Relaxed structures from a DFT study of Ge on N's site at the prismatic stacking fault on (11-20) in AlN (P63mc)

They can include metastable forms and reference structures, such as a clean host or a free molecule. Learned potentials proposed many of the starting structures, and made any amorphous part.

A guest at one site (Al120GeN119, charge -1), relaxed in r2SCAN:
240
Lattice="9.9579 0 0 0 10.7633 0 -2.4895 0 23.4933" pbc="T T T"
Al 0.215 0.887 0.716
Ge 3.102 0.89 0.716
Al 5.346 0.887 0.716
N 8.155 0.89 0.716
Al 2.523 4.422 0.716
N 0.618 4.463 0.716
N 5.572 4.457 0.716
Al 7.472 4.483 0.716
N 3.089 6.235 0.716
Al 0.022 6.258 0.716
Al 4.988 6.253 0.716
N 8.075 6.276 0.716
Al 2.404 9.564 0.716
N 0.511 9.741 0.716
N 5.734 9.789 0.716
Al 7.61 9.828 0.716
Al 5.003 8.96 2.249
N 5.735 1.814 2.333
Al 7.61 1.8 2.298
Al 0.002 3.624 2.292
Al 5.005 3.556 2.285
N 8.084 3.629 2.28
N 0.607 7.129 2.29
Al 2.51 7.088 2.304
N 5.584 7.147 2.276
Al 7.477 7.159 2.277
N 3.1 8.843 2.319
Al 0.003 8.922 2.307
N 8.084 8.938 2.316
N 0.509 1.837 2.375
N 3.1 3.67 2.366
Al 2.401 1.925 2.529
Al 5.003 0.907 3.816
N 5.585 4.48 3.849
Al 7.475 4.484 3.837
Al 0.005 6.272 3.849
Al 4.997 6.271 3.836
N 8.067 6.276 3.846
N 0.618 9.856 3.836
Al 2.523 9.873 3.807
N 5.569 9.861 3.824
Al 7.47 9.858 3.834
Al 0.001 0.878 3.882
N 8.083 0.871 3.878
N 0.605 4.492 3.866
Al 2.504 4.519 3.897
N 3.103 6.278 3.889
N 3.1 0.912 3.963
N 0.604 1.792 5.432
N 5.582 1.791 5.406
Al 7.474 1.791 5.395
Al 0.009 3.581 5.399
N 3.091 3.593 5.436
Al 4.993 3.582 5.393
N 8.07 3.586 5.397
N 0.6 7.178 5.401
Al 2.502 7.197 5.401
N 5.581 7.178 5.395
Al 7.478 7.18 5.387
Al 0.016 8.971 5.387
N 3.089 8.983 5.401
Al 4.983 8.972 5.378
N 8.071 8.97 5.398
Al 2.504 1.799 5.471
Al 4.989 0.888 6.944
Al 7.476 4.495 6.936
Al 0.006 6.272 6.94
Al 4.986 6.273 6.935
N 8.067 6.286 6.946
N 0.599 9.862 6.95
Al 2.499 9.882 6.942
N 5.578 9.859 6.942
Al 7.475 9.877 6.936
Al 0.002 0.887 6.958
N 3.095 0.903 7.003
N 8.065 0.904 6.958
N 0.597 4.482 6.955
Al 2.496 4.506 6.959
N 5.579 4.482 6.95
N 3.088 6.295 6.958
N 0.605 1.792 8.508
Al 2.496 1.823 8.524
N 5.586 1.791 8.5
Al 7.474 1.819 8.499
Al 0.006 3.57 8.5
N 3.096 3.602 8.509
Al 4.987 3.57 8.497
N 8.073 3.599 8.494
N 0.605 7.172 8.494
Al 2.497 7.205 8.501
N 5.585 7.171 8.492
Al 7.475 7.2 8.492
Al 0.007 8.95 8.494
N 3.095 8.981 8.498
Al 4.986 8.951 8.491
N 8.074 8.979 8.493
Al 0.01 0.894 10.016
Al 4.992 0.896 10.015
N 3.099 0.965 10.034
N 8.074 0.961 10.017
N 0.607 4.429 10.017
N 5.586 4.428 10.017
Al 2.502 4.497 10.019
Al 7.48 4.494 10.01
Al 0.012 6.281 10.011
N 3.097 6.349 10.021
Al 4.992 6.281 10.011
N 8.075 6.346 10.014
N 0.607 9.805 10.016
N 5.585 9.806 10.014
Al 2.503 9.874 10.015
Al 7.48 9.871 10.01
Al 2.501 0.892 11.822
Al 7.479 0.893 11.812
N 0.607 0.959 11.812
N 5.587 0.959 11.815
N 3.097 4.43 11.818
N 8.074 4.427 11.812
Al 0.011 4.495 11.812
Al 4.991 4.495 11.814
N 0.606 6.347 11.813
Al 2.502 6.282 11.818
N 5.586 6.347 11.814
Al 7.48 6.279 11.812
N 3.096 9.803 11.818
N 8.075 9.804 11.812
Al 0.012 9.87 11.813
Al 4.99 9.871 11.814
Al 0.004 1.82 13.321
N 3.094 1.791 13.336
Al 4.984 1.819 13.328
N 8.071 1.79 13.329
N 0.604 3.599 13.329
Al 2.495 3.569 13.331
N 5.582 3.599 13.334
Al 7.473 3.569 13.326
Al 0.005 7.202 13.329
N 3.094 7.171 13.339
Al 4.984 7.201 13.332
N 8.072 7.171 13.334
Al 2.494 8.949 13.334
Al 7.473 8.949 13.33
N 0.604 8.979 13.334
N 5.583 8.979 13.336
N 0.597 0.905 14.862
Al 2.494 0.89 14.884
N 5.575 0.905 14.876
Al 7.471 0.889 14.877
Al 0.004 4.501 14.877
N 3.086 4.482 14.879
Al 4.983 4.498 14.886
N 8.064 4.482 14.874
N 0.596 6.289 14.876
Al 2.494 6.271 14.888
N 5.575 6.288 14.881
Al 7.472 6.271 14.884
Al 0.005 9.88 14.883
N 3.085 9.862 14.883
Al 4.983 9.878 14.887
N 8.064 9.862 14.878
Al 0.006 1.802 16.405
N 3.089 1.796 16.423
Al 4.985 1.799 16.429
N 8.065 1.797 16.412
N 0.597 3.594 16.412
Al 2.497 3.588 16.432
N 5.576 3.592 16.426
Al 7.474 3.588 16.427
Al 0.007 7.183 16.428
N 3.087 7.176 16.43
Al 4.986 7.179 16.436
N 8.065 7.177 16.425
N 0.597 8.973 16.423
Al 2.496 8.969 16.439
N 5.576 8.972 16.428
Al 7.475 8.968 16.433
N 0.605 0.894 17.924
Al 2.501 0.896 17.98
N 5.576 0.896 17.968
Al 7.472 0.895 17.964
N -1.892 4.489 17.969
Al 0.007 4.496 17.964
N 3.09 4.488 17.976
Al 4.987 4.486 17.987
N 0.598 6.287 17.969
Al 2.498 6.281 17.988
N 5.578 6.279 17.98
Al 7.476 6.28 17.982
N -1.891 9.868 17.976
Al 0.011 9.871 17.981
N 3.089 9.865 17.984
Al 4.987 9.867 17.987
N -1.886 1.794 19.494
Al 0.014 1.796 19.454
N 3.093 1.792 19.521
Al 4.984 1.789 19.53
N 0.601 3.589 19.491
Al 2.503 3.584 19.533
N 5.58 3.583 19.529
Al 7.477 3.583 19.526
N -1.89 7.179 19.525
Al 0.012 7.194 19.525
N 3.092 7.18 19.532
Al 4.988 7.177 19.538
N 0.599 8.98 19.526
Al 2.494 8.973 19.548
N 5.581 8.967 19.528
Al 7.484 8.972 19.538
N 0.61 0.911 20.962
N 5.593 0.87 21.047
Al 7.469 0.879 21.043
Al 0.015 4.518 21.029
N 0.613 6.277 21.037
Al 2.514 0.908 21.11
N -1.885 4.492 21.058
N 3.096 4.48 21.077
Al 4.986 4.482 21.089
Al 2.507 6.271 21.09
N 5.577 6.275 21.079
Al 7.473 6.272 21.076
N -1.872 9.857 21.089
Al 0.033 9.871 21.119
N 3.08 9.861 21.101
Al 4.981 9.856 21.091
Al -0.088 1.924 22.397
N -1.98 1.837 22.55
N 3.245 1.814 22.593
Al 5.12 1.799 22.628
Al 2.516 3.556 22.641
N 5.595 3.629 22.646
Al 7.47 3.624 22.633
N 0.611 3.669 22.559
N -1.882 7.129 22.635
Al 0.02 7.087 22.622
Al 4.987 7.159 22.649
N 0.611 8.843 22.606
N 5.595 8.937 22.609
Al 7.472 8.922 22.618
N 3.094 7.147 22.65
Al 2.514 8.96 22.677

A guest at one site (Al120GeN119, charge -1), relaxed in r2SCAN:
240
Lattice="9.9579 0 0 0 10.7633 0 -2.4895 0 23.4933" pbc="T T T"
Al 5.003 0.888 0.697
Al 7.61 4.491 0.746
Al 5.005 6.247 0.733
Al 0.002 6.315 0.74
N 8.084 6.32 0.727
N 0.607 9.82 0.738
N 5.583 9.838 0.723
Al 7.476 9.85 0.725
Al 0.003 0.849 0.755
N 3.1 0.771 0.767
N 8.084 0.865 0.764
N 0.508 4.528 0.823
N 5.735 4.506 0.781
N 3.1 6.36 0.814
Al 2.51 9.778 0.752
Al 2.401 4.615 0.977
N 0.617 1.784 2.284
Al 2.522 1.8 2.255
N 5.569 1.789 2.273
Al 7.47 1.785 2.282
Al 0 3.57 2.33
Al 5.003 3.599 2.264
N 8.082 3.561 2.326
N 0.604 7.184 2.315
Al 2.504 7.21 2.344
N 5.585 7.171 2.297
Al 7.475 7.174 2.284
Al 0.004 8.963 2.297
N 3.102 8.968 2.337
Al 4.996 8.962 2.284
N 8.066 8.966 2.294
N 3.1 3.602 2.411
Al 0.015 0.9 3.835
N 3.088 0.909 3.847
Al 4.983 0.901 3.826
N 8.07 0.896 3.845
Al 7.473 4.481 3.843
Al 0.008 6.274 3.847
Al 4.992 6.274 3.841
N 8.069 6.275 3.843
N 0.599 9.87 3.847
Al 2.501 9.886 3.849
N 5.581 9.87 3.841
Al 7.477 9.87 3.835
N 0.603 4.484 3.878
Al 2.503 4.488 3.919
N 5.582 4.483 3.853
N 3.09 6.282 3.882
N 0.599 1.795 5.399
Al 2.5 1.801 5.393
N 5.578 1.792 5.391
Al 7.476 1.796 5.387
Al 0.004 3.585 5.408
Al 4.99 3.586 5.394
N 8.065 3.589 5.407
N 0.597 7.179 5.404
Al 2.497 7.189 5.41
N 5.579 7.178 5.399
Al 7.477 7.179 5.386
Al 0.008 8.97 5.39
N 3.088 8.98 5.406
Al 4.988 8.971 5.386
N 8.067 8.972 5.395
N 3.094 3.587 5.452
Al 0.005 0.889 6.937
Al 4.984 0.89 6.934
N 8.065 0.905 6.945
Al 7.472 4.498 6.941
Al 0.004 6.272 6.942
Al 4.985 6.272 6.939
N 8.065 6.289 6.945
N 0.596 9.863 6.946
Al 2.495 9.883 6.943
N 5.576 9.863 6.944
Al 7.473 9.879 6.934
N 3.086 0.906 6.95
N 0.596 4.483 6.959
Al 2.494 4.501 6.967
N 5.578 4.482 6.951
N 3.087 6.291 6.96
N 0.604 1.79 8.491
Al 2.496 1.82 8.497
N 5.582 1.789 8.489
Al 7.473 1.818 8.492
Al 0.003 3.568 8.499
N 3.095 3.597 8.509
Al 4.985 3.569 8.497
N 8.072 3.597 8.493
N 0.604 7.174 8.492
Al 2.495 7.205 8.502
N 5.583 7.173 8.492
Al 7.473 7.202 8.492
Al 0.005 8.952 8.493
N 3.094 8.983 8.495
Al 4.985 8.952 8.492
N 8.072 8.981 8.489
Al 0.011 0.896 10.009
Al 4.99 0.896 10.009
N 3.096 0.962 10.015
N 8.074 0.962 10.011
N 0.606 4.428 10.011
N 5.585 4.427 10.013
Al 2.501 4.494 10.019
Al 7.478 4.493 10.008
Al 0.011 6.281 10.008
N 3.096 6.348 10.017
Al 4.99 6.28 10.011
N 8.074 6.346 10.01
N 0.606 9.807 10.011
N 5.585 9.807 10.012
Al 2.501 9.875 10.013
Al 7.48 9.874 10.008
Al 2.501 0.896 11.814
Al 7.48 0.896 11.81
N 0.606 0.962 11.808
N 5.585 0.963 11.81
N 3.097 4.429 11.813
N 8.074 4.426 11.805
Al 0.01 4.493 11.804
Al 4.99 4.494 11.811
N 0.606 6.347 11.805
Al 2.501 6.281 11.815
N 5.585 6.346 11.81
Al 7.479 6.279 11.809
N 3.096 9.807 11.812
N 8.074 9.807 11.808
Al 0.011 9.874 11.81
Al 4.991 9.874 11.812
Al 0.006 1.819 13.325
N 3.093 1.789 13.334
Al 4.984 1.818 13.329
N 8.072 1.789 13.329
N 0.605 3.597 13.313
Al 2.495 3.569 13.327
N 5.582 3.597 13.327
Al 7.472 3.568 13.32
Al 0.005 7.205 13.32
N 3.094 7.174 13.332
Al 4.984 7.202 13.329
N 8.072 7.173 13.327
N 0.604 8.982 13.327
Al 2.495 8.952 13.331
N 5.583 8.981 13.332
Al 7.473 8.952 13.327
N 0.597 0.906 14.871
Al 2.494 0.89 14.889
N 5.576 0.905 14.876
Al 7.473 0.889 14.883
Al 0.004 4.501 14.855
N 3.088 4.482 14.872
Al 4.983 4.498 14.879
N 8.064 4.483 14.861
N 0.597 6.291 14.861
Al 2.495 6.272 14.883
N 5.575 6.289 14.876
Al 7.472 6.272 14.878
Al 0.005 9.883 14.878
N 3.087 9.863 14.878
Al 4.984 9.879 14.886
N 8.065 9.863 14.874
Al 0.011 1.801 16.429
N 3.088 1.792 16.431
Al 4.987 1.796 16.434
N 8.067 1.795 16.422
N 0.605 3.587 16.37
Al 2.501 3.586 16.428
N 5.575 3.589 16.414
Al 7.472 3.585 16.412
Al 0.007 7.189 16.412
N 3.089 7.178 16.423
Al 4.987 7.179 16.435
N 8.065 7.178 16.416
N 0.598 8.98 16.415
Al 2.498 8.971 16.436
N 5.577 8.972 16.426
Al 7.476 8.97 16.43
N -1.886 4.484 17.943
Al 0.014 4.488 17.902
N 0.601 6.282 17.94
N 0.599 0.908 17.974
Al 2.493 0.901 17.996
N 5.581 0.896 17.976
Al 7.484 0.9 17.985
N 3.092 4.483 17.969
Al 4.984 4.481 17.978
Al 2.503 6.274 17.981
N 5.58 6.275 17.978
Al 7.477 6.274 17.974
N -1.89 9.87 17.973
Al 0.012 9.886 17.972
N 3.091 9.87 17.981
Al 4.988 9.87 17.986
N 0.61 3.602 19.41
N -1.872 1.784 19.537
N 3.079 1.789 19.549
Al 4.98 1.785 19.539
N 5.593 3.561 19.495
Al 7.469 3.57 19.491
N -1.885 7.183 19.506
Al 0.014 7.21 19.477
N 3.095 7.171 19.525
Al 4.985 7.174 19.537
N 0.613 8.968 19.485
Al 2.507 8.962 19.537
N 5.577 8.966 19.527
Al 7.473 8.963 19.524
Al 0.033 1.8 19.567
Al 2.513 3.599 19.558
Al -0.089 4.615 20.845
N -1.981 4.528 20.998
N 3.245 4.506 21.041
N 0.61 6.36 21.007
N 0.61 0.771 21.054
Al 7.471 0.849 21.066
Al 2.514 0.888 21.125
N 5.595 0.865 21.057
Al 5.12 4.491 21.076
Al 2.515 6.247 21.089
N 5.594 6.32 21.094
Al 7.47 6.315 21.081
N -1.883 9.82 21.083
Al 0.02 9.778 21.069
N 3.094 9.838 21.098
Al 4.987 9.85 21.096
Al -0.086 1.491 22.657
N -1.98 1.669 22.657
N 3.245 1.717 22.657
Al 5.12 1.756 22.657
Al -2.275 3.578 22.657
Ge 0.613 3.581 22.657
Al 2.857 3.578 22.657
N 5.665 3.581 22.657
Al 0.033 7.113 22.657
N 3.082 7.148 22.657
N -1.872 7.155 22.657
Al 4.983 7.174 22.657
N 0.599 8.926 22.657
Al 2.498 8.944 22.657
Al 7.49 8.95 22.657
N 5.586 8.967 22.657
